Relaxed structures from a DFT study of CO adsorbed on a free monolayer of MoS2

They can include metastable forms and reference structures, such as a clean host or a free molecule. Learned potentials proposed many of the starting structures, and made any amorphous part.

A slab (CMo16OS32), relaxed in r2SCAN+rVV10 with the first atom held:
50
Lattice="12.6927 0 0 -6.3464 10.9922 0 0 0 20" pbc="T T F"
S 1.587 0.916 5
S 4.76 0.917 5
S 7.933 0.916 5
S 11.106 0.916 5
S 0 3.665 4.999
S 3.174 3.665 5
S 6.346 3.664 5
S 9.52 3.664 5
S -1.586 6.412 4.999
S 1.587 6.413 5
S 4.76 6.413 5
S 7.933 6.412 5
S -3.174 9.161 5
S 0 9.161 5
S 3.173 9.161 5
S 6.347 9.161 5
Mo -0.001 1.833 6.554
Mo 3.174 1.833 6.555
Mo 6.347 1.833 6.556
Mo 9.52 1.832 6.555
Mo -1.586 4.58 6.555
Mo 1.587 4.58 6.555
Mo 4.76 4.581 6.556
Mo 7.933 4.58 6.555
Mo -3.173 7.328 6.554
Mo 0 7.329 6.555
Mo 3.174 7.329 6.556
Mo 6.347 7.329 6.555
Mo -4.76 10.076 6.557
Mo -1.586 10.077 6.555
Mo 1.587 10.077 6.556
Mo 4.76 10.076 6.555
S 1.586 0.918 8.109
S 4.76 0.916 8.111
S 7.933 0.916 8.111
S 11.107 0.916 8.111
S 0 3.664 8.11
S 3.173 3.664 8.111
S 6.347 3.665 8.111
S 9.52 3.664 8.111
S -1.587 6.412 8.11
S 1.587 6.412 8.111
S 4.76 6.413 8.111
S 7.933 6.413 8.111
S -3.172 9.159 8.109
S 0 9.161 8.111
S 3.174 9.161 8.111
S 6.346 9.16 8.112
C -4.28 10.355 11.2
O -3.349 10.922 11.486
